Relaxed structures: P63/mmc Sm(0001) on Fm-3m CaO(100)

12 cells of Sm(0001) on 12 of CaO(100), with [1-210] along [01-2]; the film is strained by +3.8% and −3.1% in the plane and −0.2% along its normal. The learned potential PET-MAD placed the film on the substrate, for up to three pairs of terminations. DFT then relaxed up to 6 Å on each side of the interface, with the rest of the substrate held and the rest of the film rigid, and the same atoms of each slab alone.

The strained slab of P63/mmc Sm(0001) alone (Sm48), relaxed in r2SCAN+rVV10:
48
Lattice="3.3892 10.1675 0 -13.5567 0 0 0 0 21.6" pbc="T T F"
Sm -8.708 0.764 6.407
Sm -5.036 1.611 6.404
Sm -1.366 2.458 6.404
Sm -11.249 3.307 6.405
Sm -7.577 4.153 6.407
Sm -3.906 5.001 6.412
Sm -0.235 5.846 6.402
Sm -10.119 6.695 6.405
Sm -6.449 7.54 6.4
Sm -2.774 8.389 6.402
Sm 0.894 9.236 6.405
Sm -8.989 10.085 6.407
Sm -0.864 0.369 9.199
Sm -10.749 1.219 9.201
Sm -7.077 2.064 9.2
Sm -3.407 2.912 9.201
Sm 0.264 3.759 9.199
Sm -9.62 4.608 9.201
Sm -5.949 5.456 9.202
Sm -2.273 6.303 9.201
Sm 1.394 7.148 9.198
Sm -8.488 7.998 9.199
Sm -4.819 8.842 9.197
Sm -1.147 9.692 9.199
Sm -8.679 0.721 12.213
Sm -5.007 1.568 12.213
Sm -1.336 2.415 12.213
Sm -11.221 3.262 12.213
Sm -7.549 4.11 12.213
Sm -3.877 4.957 12.213
Sm -0.206 5.804 12.213
Sm -10.091 6.652 12.213
Sm -6.419 7.499 12.213
Sm -2.748 8.346 12.213
Sm 0.924 9.193 12.213
Sm -8.961 10.041 12.213
Sm -0.838 0.334 14.998
Sm -10.723 1.182 14.998
Sm -7.051 2.029 14.998
Sm -3.379 2.876 14.998
Sm 0.292 3.724 14.998
Sm -9.593 4.571 14.998
Sm -5.921 5.418 14.998
Sm -2.25 6.265 14.998
Sm 1.422 7.113 14.998
Sm -8.463 7.96 14.998
Sm -4.792 8.807 14.998
Sm -1.12 9.655 14.998
